Relaxed crystal structures

Y4Cu4O9 (R3m), relaxed in r2SCAN:
{"group": "R3m", "cell": {"a": 7.079, "c": 17.01}, "sites": [["Y", "3a", 0, 0, 0.163], ["Y", "9b", 0.1658, 0.8342, 0.5201], ["Cu", "9b", 0.1619, 0.8381, 0.0132], ["Cu", "3a", 0, 0, 0.6879], ["O", "3a", 0, 0, 0.0221], ["O", "9b", 0.1795, 0.8205, 0.1205], ["O", "9b", 0.1761, 0.8239, 0.9055], ["O", "3a", 0, 0, 0.7935], ["O", "3a", 0, 0, 0.5825]]}

Y2Cu2O5 (Pnn2), relaxed in r2SCAN:
{"group": "Pnn2", "cell": {"a": 5.438, "b": 12.428, "c": 3.508}, "sites": [["Y", "4c", 0.1621, 0.8357, 0.98], ["Cu", "4c", 0.7266, 0.9481, 0.4169], ["O", "2a", 0, 0, 0.1099], ["O", "4c", 0.8985, 0.8098, 0.4866], ["O", "4c", 0.3917, 0.9019, 0.4901]]}

Y2Cu2O5 (P21212), relaxed in r2SCAN:
{"group": "P2_12_12", "cell": {"a": 5.435, "b": 12.432, "c": 3.508}, "sites": [["Y", "4c", 0.1618, 0.8357, 0.2408], ["Cu", "4c", 0.7266, 0.9481, 0.6776], ["O", "2a", 0, 0, 0.3703], ["O", "4c", 0.8984, 0.8097, 0.7449], ["O", "4c", 0.3917, 0.9019, 0.7518]]}

Cu7O8 (Cmmm), relaxed in r2SCAN:
{"group": "Cmmm", "cell": {"a": 5.593, "b": 11.839, "c": 5.104}, "sites": [["Cu", "4i", 0, 0.2512, 0], ["Cu", "2b", 0.5, 0, 0], ["Cu", "8q", 0.2492, 0.1308, 0.5], ["O", "8n", 0, 0.1404, 0.2614], ["O", "8n", 0, 0.3775, 0.2489]]}

Y2Cu3O6 (C2/m), relaxed in r2SCAN:
{"group": "C2/m", "cell": {"a": 8.274, "b": 10.677, "c": 3.482, "beta": 118.31}, "sites": [["Y", "4f", 0.25, 0.25, 0.5], ["Cu", "4i", 0.1617, 0, -0.0042], ["Cu", "2b", 0.5, 0, 0], ["O", "4g", 0, 0.1309, 0], ["O", "8j", 0.3423, 0.1248, 0.074]]}

Y2Cu2O5 (C2/c), relaxed in r2SCAN:
{"group": "C2/c", "cell": {"a": 13.137, "b": 3.515, "c": 10.683, "beta": 92.66}, "sites": [["Y", "8f", 0.1518, 0.9299, 0.17], ["Cu", "8f", 0.0502, 0.386, 0.3889], ["O", "4e", 0, 0.0578, 0.25], ["O", "8f", 0.1794, 0.4355, 0.3093], ["O", "8f", 0.0919, 0.4288, 0.0527]]}
